Relaxed structures: Cu3Sn with Pb on 2 of 10 Sn sites

The cell and atoms relaxed within their starting symmetry. The learned potential PET-MAD chose the sites of any additives.

The crystal (Cu30Pb2Sn8), relaxed in r2SCAN:
{"group": "Amm2", "cell": {"a": 4.285, "b": 5.453, "c": 48.896}, "sites": [["Cu", "2a", 0, 0, 0.5713], ["Cu", "2a", 0, 0, 0.6701], ["Cu", "2a", 0, 0, 0.7689], ["Cu", "2a", 0, 0, 0.8674], ["Cu", "2a", 0, 0, 0.9767], ["Cu", "2b", 0.5, 0, 0.0343], ["Cu", "2b", 0.5, 0, 0.1304], ["Cu", "2b", 0.5, 0, 0.2292], ["Cu", "2b", 0.5, 0, 0.3271], ["Cu", "2b", 0.5, 0, 0.4233], ["Cu", "4d", 0, 0.2402, 0.0199], ["Cu", "4d", 0, 0.245, 0.4111], ["Cu", "4d", 0, 0.247, 0.3135], ["Cu", "4d", 0, 0.2478, 0.215], ["Cu", "4d", 0, 0.2491, 0.617], ["Cu", "4e", 0.5, 0.2343, 0.9894], ["Cu", "4e", 0.5, 0.2408, 0.881], ["Cu", "4e", 0.5, 0.2431, 0.5861], ["Cu", "4e", 0.5, 0.2466, 0.6848], ["Cu", "4e", 0.5, 0.2466, 0.7828], ["Pb", "2a", 0, 0, 0.4641], ["Pb", "2b", 0.5, 0, 0.9361], ["Sn", "2a", 0, 0, 0.0695], ["Sn", "2a", 0, 0, 0.1662], ["Sn", "2a", 0, 0, 0.2645], ["Sn", "2a", 0, 0, 0.3627], ["Sn", "2b", 0.5, 0, 0.5364], ["Sn", "2b", 0.5, 0, 0.6355], ["Sn", "2b", 0.5, 0, 0.7337], ["Sn", "2b", 0.5, 0, 0.8317]]}
